Relaxed structures: F-43m GaP(100) on Pm-3m LaAlO3(100)

4 cells of GaP(100) on 4 of LaAlO3(100), with [01-1] along [010]; the film is strained by −1.8% and −1.8% in the plane and +1.7% along its normal. The learned potential PET-MAD placed the film on the substrate, for up to three pairs of terminations. DFT then relaxed up to 6 Å on each side of the interface, with the rest of the substrate held and the rest of the film rigid, and the same atoms of each slab alone.

The interface (20 Al, 28 Ga, 20 La, 60 O and 28 P atoms), relaxed in r2SCAN+rVV10:
156
Lattice="7.5497 0 0 0 7.5497 0 0 0 50.4" pbc="T T F"
Al 5.663 1.917 6.927
O 0.111 2.016 6.873
O 3.663 2.019 6.872
O 0.109 5.532 6.873
O 3.662 5.53 6.872
Al 5.663 5.633 6.927
O 5.662 7.549 6.884
Al 1.887 1.713 7.032
O 5.663 3.774 6.973
Al 1.886 5.838 7.033
O 1.888 0 7.162
La 3.841 3.777 8.748
La 7.483 3.776 8.748
La 3.849 0.001 8.754
La 7.475 0.002 8.753
O 5.661 1.831 8.769
O 1.887 2.134 8.777
O 1.887 5.41 8.775
O 5.661 5.715 8.77
O 1.886 7.548 10.542
O 5.661 3.774 10.627
Al 1.888 1.913 10.659
O 3.782 1.868 10.657
Al 5.662 1.879 10.678
O 7.543 1.874 10.657
Al 1.888 5.634 10.659
O 3.781 5.678 10.657
Al 5.662 5.668 10.678
O 7.543 5.672 10.657
O 5.666 7.549 10.687
O 1.892 3.774 10.793
La 0 0 12.54
La 3.775 0 12.54
O 1.887 1.887 12.54
O 5.662 1.887 12.54
La 0 3.775 12.54
La 3.775 3.775 12.54
O 1.887 5.662 12.54
O 5.662 5.662 12.54
O 1.887 0 14.427
O 5.662 0 14.427
O 0 1.887 14.427
Al 1.887 1.887 14.427
O 3.775 1.887 14.427
Al 5.662 1.887 14.427
O 1.887 3.775 14.427
O 5.662 3.775 14.427
O 0 5.662 14.427
Al 1.887 5.662 14.427
O 3.775 5.662 14.427
Al 5.662 5.662 14.427
La 0 0 16.315
La 3.775 0 16.315
O 1.887 1.887 16.315
O 5.662 1.887 16.315
La 0 3.775 16.315
La 3.775 3.775 16.315
O 1.887 5.662 16.315
O 5.662 5.662 16.315
O 1.887 0 18.202
O 5.662 0 18.202
O 0 1.887 18.202
Al 1.887 1.887 18.202
O 3.775 1.887 18.202
Al 5.662 1.887 18.202
O 1.887 3.775 18.202
O 5.662 3.775 18.202
O 0 5.662 18.202
Al 1.887 5.662 18.202
O 3.775 5.662 18.202
Al 5.662 5.662 18.202
O 5.662 1.827 20.086
O 1.889 2.011 20.109
La 0.006 3.782 20.096
La 3.768 3.782 20.096
O 1.887 5.543 20.086
O 5.664 5.718 20.113
La 3.787 7.544 20.085
La 7.536 7.544 20.084
O 1.881 7.545 21.704
O 5.655 3.751 21.892
Al 1.888 1.862 21.992
O 3.798 1.89 22.021
Al 5.663 1.906 21.955
O 7.528 1.906 22.02
Al 5.663 5.644 22.028
O 0.019 5.669 21.992
Al 1.889 5.701 21.966
O 3.758 5.685 21.989
O 5.671 0.032 22.098
O 1.896 3.796 22.183
O 1.886 1.508 23.793
La 0.032 0.036 23.856
La 3.745 0.04 23.857
La 0.028 3.803 23.915
La 3.758 3.809 23.916
O 5.661 5.528 23.856
O 1.89 6.09 23.911
O 5.665 1.968 24.119
O 1.891 3.862 25.187
Ga 1.89 5.522 25.994
Ga 5.665 1.874 26.139
P 0.28 1.874 26.696
P 3.501 1.874 26.695
P 4.044 5.784 26.69
P 7.285 5.783 26.689
Ga 3.785 3.846 28.077
Ga 7.544 3.846 28.077
Ga 3.795 0.035 28.177
Ga 7.535 0.035 28.177
P 1.89 0.033 29.533
P 1.89 3.835 29.479
P 5.665 3.809 29.488
P 5.665 0.062 29.564
Ga 1.891 1.943 30.882
Ga 5.665 1.951 30.911
Ga 1.891 5.699 30.9
Ga 5.665 5.697 30.893
P 0.003 1.934 32.28
P 3.778 1.934 32.28
P 0.003 5.709 32.28
P 3.778 5.709 32.28
Ga 0.003 0.047 33.662
Ga 3.778 0.047 33.662
Ga 0.003 3.822 33.662
Ga 3.778 3.822 33.662
P 1.891 0.047 35.043
P 5.665 0.047 35.043
P 1.891 3.822 35.043
P 5.665 3.822 35.043
Ga 1.891 1.934 36.425
Ga 5.665 1.934 36.425
Ga 1.891 5.709 36.425
Ga 5.665 5.709 36.425
P 0.003 1.934 37.806
P 3.778 1.934 37.806
P 0.003 5.709 37.806
P 3.778 5.709 37.806
Ga 0.005 0.049 39.18
Ga 3.782 0.047 39.191
Ga 0.007 3.822 39.191
Ga 3.78 3.824 39.18
P 1.885 0.047 40.56
P 5.674 0.046 40.559
P 1.899 3.821 40.559
P 5.66 3.822 40.56
Ga 1.892 1.934 41.965
Ga 5.667 1.934 41.964
Ga 1.892 5.709 41.964
Ga 5.667 5.709 41.965
P 3.782 1.657 43.429
P 0.005 2.216 43.431
P 0.007 5.432 43.429
P 3.78 5.991 43.431
Ga 0.003 0.049 43.579
Ga 3.777 3.824 43.579

The strained slab of F-43m GaP(100) alone (28 Ga and 28 P atoms), relaxed in r2SCAN+rVV10:
56
Lattice="7.5497 0 0 0 7.5497 0 0 0 30.24" pbc="T T F"
Ga 5.67 1.929 6.518
Ga 1.895 5.704 6.519
P 0.303 1.93 6.72
P 3.487 1.93 6.721
P 4.078 5.705 6.721
P 7.262 5.705 6.721
Ga 0.008 0.043 8.194
Ga 3.782 0.042 8.194
Ga 0.008 3.817 8.194
Ga 3.783 3.817 8.194
P 1.895 0.037 9.595
P 5.67 0.047 9.595
P 1.895 3.822 9.595
P 5.67 3.811 9.595
Ga 1.895 1.929 10.974
Ga 5.67 1.929 10.981
Ga 1.895 5.704 10.981
Ga 5.67 5.704 10.974
P 0.008 1.928 12.36
P 3.783 1.928 12.36
P 0.008 5.703 12.36
P 3.783 5.703 12.36
Ga 0.008 0.041 13.741
Ga 3.783 0.041 13.741
Ga 0.008 3.815 13.741
Ga 3.783 3.815 13.741
P 1.895 0.041 15.123
P 5.67 0.041 15.123
P 1.895 3.815 15.123
P 5.67 3.815 15.123
Ga 1.895 1.928 16.504
Ga 5.67 1.928 16.504
Ga 1.895 5.703 16.504
Ga 5.67 5.703 16.504
P 0.008 1.928 17.886
P 3.783 1.928 17.886
P 0.008 5.703 17.886
P 3.783 5.703 17.886
Ga 0.01 0.043 19.259
Ga 3.786 0.041 19.271
Ga 0.011 3.816 19.271
Ga 3.785 3.817 19.259
P 1.889 0.04 20.64
P 5.679 0.04 20.639
P 1.904 3.815 20.639
P 5.664 3.815 20.64
Ga 1.896 1.928 22.044
Ga 5.671 1.928 22.043
Ga 1.897 5.702 22.043
Ga 5.671 5.703 22.044
P 3.786 1.651 23.509
P 0.009 2.21 23.511
P 0.011 5.426 23.509
P 3.784 5.985 23.511
Ga 0.007 0.043 23.658
Ga 3.782 3.818 23.658

The interface (20 Al, 28 Ga, 20 La, 60 O and 28 P atoms), relaxed in r2SCAN+rVV10:
156
Lattice="7.5497 0 0 0 7.5497 0 0 0 51.2" pbc="T T F"
O 5.663 3.775 6.691
O 1.887 1.883 7.997
La 3.934 3.773 7.985
La 7.397 3.777 7.983
O 1.878 5.673 7.997
O 5.656 1.515 8.145
O 5.662 6.032 8.147
La 3.807 -0.001 8.264
La 7.521 7.549 8.265
O 5.663 3.773 9.776
Al 1.887 1.929 9.928
Al 1.886 5.62 9.928
O 1.889 0 9.963
O 0 1.873 9.978
O 3.774 1.874 9.981
Al 5.662 1.863 10.007
O 0 5.674 9.982
O 3.774 5.673 9.978
Al 5.662 5.685 10.007
O 1.887 3.775 10.062
O 5.662 7.548 10.269
La 0.033 0.003 11.9
La 3.739 0.002 11.899
O 1.886 1.855 11.877
O 5.664 2.01 11.878
La 0.015 3.777 11.869
La 3.756 3.777 11.868
O 5.661 5.537 11.878
O 1.888 5.694 11.877
O 1.887 0 13.765
O 5.662 0 13.765
O 0 1.887 13.765
Al 1.887 1.887 13.765
O 3.775 1.887 13.765
Al 5.662 1.887 13.765
O 1.887 3.775 13.765
O 5.662 3.775 13.765
O 0 5.662 13.765
Al 1.887 5.662 13.765
O 3.775 5.662 13.765
Al 5.662 5.662 13.765
La 0 0 15.653
La 3.775 0 15.653
O 1.887 1.887 15.653
O 5.662 1.887 15.653
La 0 3.775 15.653
La 3.775 3.775 15.653
O 1.887 5.662 15.653
O 5.662 5.662 15.653
O 1.887 0 17.54
O 5.662 0 17.54
O 0 1.887 17.54
Al 1.887 1.887 17.54
O 3.775 1.887 17.54
Al 5.662 1.887 17.54
O 1.887 3.775 17.54
O 5.662 3.775 17.54
O 0 5.662 17.54
Al 1.887 5.662 17.54
O 3.775 5.662 17.54
Al 5.662 5.662 17.54
La 0 0 19.427
La 3.775 0 19.427
O 1.887 1.887 19.427
O 5.662 1.887 19.427
La 0 3.775 19.427
La 3.775 3.775 19.427
O 1.887 5.662 19.427
O 5.662 5.662 19.427
O 5.657 3.775 21.208
O 1.883 0.001 21.281
Al 1.899 1.877 21.3
O 3.774 1.867 21.26
Al 5.651 1.913 21.33
O 1.893 3.775 21.329
Al 5.675 5.637 21.33
O 0.001 5.673 21.259
Al 1.876 5.673 21.3
O 5.668 0 21.435
O 0.003 1.88 21.381
O 3.773 5.681 21.382
La 3.708 0.019 23.209
O 1.998 1.841 23.204
O 5.535 2.123 23.249
La 0.07 3.784 23.191
La 3.708 3.768 23.19
O 5.79 5.428 23.249
O 1.778 5.711 23.204
La 0.069 7.534 23.21
O 5.662 0.001 24.817
O 7.484 1.989 24.863
O 1.888 3.776 24.933
O 3.843 5.56 24.864
O 1.889 0.001 25.014
Al 5.748 1.708 25.044
Al 5.578 5.844 25.044
Al 1.739 1.918 25.093
Al 2.039 5.633 25.093
O 3.955 2.09 25.28
O 7.37 5.463 25.281
Ga 3.805 1.987 27.152
Ga 7.521 5.576 27.153
P 1.631 1.904 27.695
P 5.978 1.908 27.712
P 2.145 5.66 27.695
P 5.348 5.66 27.715
Ga 1.889 0.008 29.089
Ga 5.664 0.01 29.112
Ga 1.889 3.783 29.114
Ga 5.664 3.784 29.138
P 3.771 0.031 30.497
P 0.008 3.806 30.515
P 3.77 3.761 30.515
P 0.007 7.535 30.497
Ga 0.002 1.891 31.871
Ga 3.775 1.891 31.902
Ga 0.004 5.676 31.902
Ga 3.777 5.676 31.872
P 1.889 1.896 33.272
P 5.664 1.896 33.272
P 1.889 5.671 33.272
P 5.664 5.671 33.272
Ga 1.889 0.009 34.654
Ga 5.664 0.009 34.654
Ga 1.889 3.783 34.654
Ga 5.664 3.783 34.654
P 0.002 0.009 36.036
P 3.777 0.009 36.036
P 0.002 3.783 36.036
P 3.777 3.783 36.036
Ga 0.002 1.896 37.417
Ga 3.777 1.896 37.417
Ga 0.002 5.671 37.417
Ga 3.777 5.671 37.417
P 1.889 1.896 38.798
P 5.664 1.896 38.798
P 1.889 5.671 38.798
P 5.664 5.671 38.798
Ga 1.893 0.009 40.184
Ga 5.666 0.01 40.172
Ga 1.891 3.785 40.172
Ga 5.668 3.784 40.184
P 3.786 0.008 41.551
P 7.545 0.008 41.552
P 0.011 3.783 41.551
P 3.771 3.783 41.552
Ga 0.003 1.896 42.957
Ga 3.778 1.896 42.956
Ga 0.003 5.67 42.956
Ga 3.778 5.671 42.957
P 1.893 1.619 44.422
P 5.666 2.178 44.423
P 5.668 5.393 44.422
P 1.891 5.953 44.423
Ga 5.663 0.011 44.571
Ga 1.889 3.786 44.571

The interface (20 Al, 28 Ga, 20 La, 60 O and 28 P atoms), relaxed in r2SCAN+rVV10:
156
Lattice="7.5497 0 0 0 7.5497 0 0 0 53.76" pbc="T T F"
O 0.111 2.016 7.449
O 3.663 2.019 7.447
O 0.109 5.532 7.448
O 3.662 5.53 7.448
Al 5.663 1.917 7.502
O 5.663 3.774 7.549
Al 5.663 5.633 7.502
O 5.662 7.549 7.46
Al 1.887 1.713 7.608
Al 1.886 5.838 7.608
O 1.888 0 7.738
La 3.849 0.001 9.329
La 7.475 0.002 9.328
O 5.661 1.831 9.345
La 3.841 3.777 9.323
La 7.483 3.776 9.323
O 5.661 5.715 9.345
O 1.887 2.134 9.352
O 1.887 5.41 9.351
O 1.886 7.548 11.117
Al 1.888 1.913 11.235
O 3.782 1.868 11.233
O 7.543 1.874 11.233
O 5.661 3.774 11.202
Al 1.888 5.634 11.235
O 3.781 5.678 11.232
O 7.543 5.672 11.232
Al 5.662 1.879 11.253
Al 5.662 5.668 11.253
O 5.666 7.549 11.262
O 1.892 3.774 11.369
La 0 0 13.115
La 3.775 0 13.115
O 1.887 1.887 13.115
O 5.662 1.887 13.115
La 0 3.775 13.115
La 3.775 3.775 13.115
O 1.887 5.662 13.115
O 5.662 5.662 13.115
O 1.887 0 15.003
O 5.662 0 15.003
O 0 1.887 15.003
Al 1.887 1.887 15.003
O 3.775 1.887 15.003
Al 5.662 1.887 15.003
O 1.887 3.775 15.003
O 5.662 3.775 15.003
O 0 5.662 15.003
Al 1.887 5.662 15.003
O 3.775 5.662 15.003
Al 5.662 5.662 15.003
La 0 0 16.89
La 3.775 0 16.89
O 1.887 1.887 16.89
O 5.662 1.887 16.89
La 0 3.775 16.89
La 3.775 3.775 16.89
O 1.887 5.662 16.89
O 5.662 5.662 16.89
O 1.887 0 18.778
O 5.662 0 18.778
O 0 1.887 18.778
Al 1.887 1.887 18.778
O 3.775 1.887 18.778
Al 5.662 1.887 18.778
O 1.887 3.775 18.778
O 5.662 3.775 18.778
O 0 5.662 18.778
Al 1.887 5.662 18.778
O 3.775 5.662 18.778
Al 5.662 5.662 18.778
La 0.005 0.002 20.657
La 3.77 0.002 20.656
O 1.889 1.797 20.671
O 5.663 1.994 20.68
La 3.788 3.777 20.666
La 7.536 3.777 20.665
O 5.663 5.561 20.68
O 1.888 5.759 20.671
O 5.657 0.004 22.355
O 1.881 3.78 22.353
O 0 1.885 22.579
Al 1.889 1.918 22.561
O 3.777 1.9 22.58
Al 5.663 1.887 22.594
Al 1.889 5.642 22.561
O 0 5.673 22.58
O 3.777 5.658 22.579
Al 5.663 5.672 22.594
O 1.895 0.005 22.697
O 5.671 3.78 22.767
La 3.815 0.007 24.372
La 7.513 0.007 24.373
O 1.888 2.159 24.438
O 1.889 5.407 24.438
O 5.663 1.601 24.486
La 0.103 3.782 24.475
La 3.676 3.784 24.483
O 5.662 5.961 24.485
P 1.894 0.025 26.707
P 5.674 3.804 26.76
O 1.909 3.8 27.055
Ga 1.905 2.096 27.89
Ga 1.905 5.506 27.888
Ga 5.681 2.291 28.428
Ga 5.681 5.321 28.425
P 0.115 1.923 29.506
P 3.697 1.921 29.504
P 0.114 5.691 29.504
P 3.698 5.693 29.502
Ga 0.044 0.032 30.883
Ga 3.768 0.032 30.885
Ga 0.017 3.808 30.907
Ga 3.795 3.808 30.904
P 5.681 0.034 32.249
P 1.906 0.034 32.295
P 1.907 3.809 32.283
P 5.68 3.809 32.29
Ga 1.906 1.921 33.663
Ga 5.681 1.921 33.663
Ga 1.906 5.696 33.663
Ga 5.681 5.696 33.663
P 0.019 1.921 35.044
P 3.793 1.921 35.044
P 0.019 5.696 35.044
P 3.793 5.696 35.044
Ga 0.019 0.034 36.426
Ga 3.793 0.034 36.426
Ga 0.019 3.809 36.426
Ga 3.793 3.809 36.426
P 1.906 0.034 37.807
P 5.681 0.034 37.807
P 1.906 3.809 37.807
P 5.681 3.809 37.807
Ga 1.906 1.921 39.189
Ga 5.681 1.921 39.189
Ga 1.906 5.696 39.189
Ga 5.681 5.696 39.189
P 3.793 1.919 40.548
P 0.018 5.694 40.548
P 0.018 1.919 40.578
P 3.793 5.694 40.578
Ga 0.019 0.006 41.942
Ga 3.793 0.058 41.941
Ga 0.018 3.833 41.941
Ga 3.794 3.781 41.942
P 1.905 0.031 43.343
P 5.679 0.034 43.342
P 1.904 3.809 43.342
P 5.68 3.806 43.343
Ga 1.461 1.919 44.653
Ga 6.123 1.918 44.66
Ga 2.348 5.693 44.66
Ga 5.236 5.694 44.653
P 0.021 1.91 46.36
P 3.796 5.685 46.36

The strained slab of F-43m GaP(100) alone (28 Ga and 28 P atoms), relaxed in r2SCAN+rVV10:
56
Lattice="7.5497 0 0 0 7.5497 0 0 0 33.6" pbc="T T F"
P 1.829 0.07 6.851
P 5.605 3.845 6.851
Ga 1.915 1.499 8.549
Ga 5.689 2.415 8.548
Ga 5.689 5.274 8.549
Ga 1.914 6.19 8.549
P 3.802 1.948 9.871
P 0.026 1.965 9.87
P 0.027 5.722 9.871
P 3.802 5.74 9.871
Ga 0.006 0.069 11.262
Ga 3.813 0.069 11.279
Ga 0.037 3.843 11.279
Ga 3.78 3.844 11.263
P 1.906 0.068 12.647
P 5.681 3.843 12.648
P 5.688 0.068 12.659
P 1.913 3.843 12.659
Ga 1.911 1.955 14.035
Ga 5.686 1.955 14.035
Ga 1.911 5.73 14.035
Ga 5.686 5.73 14.035
P 0.024 1.955 15.416
P 3.798 1.955 15.416
P 0.024 5.73 15.416
P 3.798 5.73 15.416
Ga 0.024 0.068 16.798
Ga 3.798 0.068 16.798
Ga 0.024 3.842 16.798
Ga 3.798 3.842 16.798
P 1.911 0.068 18.18
P 5.686 0.068 18.18
P 1.911 3.842 18.18
P 5.686 3.842 18.18
Ga 1.911 1.955 19.561
Ga 5.686 1.955 19.561
Ga 1.911 5.73 19.561
Ga 5.686 5.73 19.561
P 0.023 1.953 20.95
P 3.798 1.953 20.921
P 0.023 5.728 20.921
P 3.798 5.727 20.95
Ga 0.024 0.04 22.315
Ga 3.798 0.092 22.313
Ga 3.799 3.815 22.315
Ga 0.023 3.867 22.313
P 1.91 0.065 23.715
P 5.684 0.068 23.714
P 1.909 3.842 23.714
P 5.685 3.84 23.715
Ga 1.466 1.953 25.026
Ga 6.128 1.952 25.032
Ga 2.353 5.727 25.032
Ga 5.24 5.728 25.026
P 0.026 1.944 26.733
P 3.801 5.719 26.733
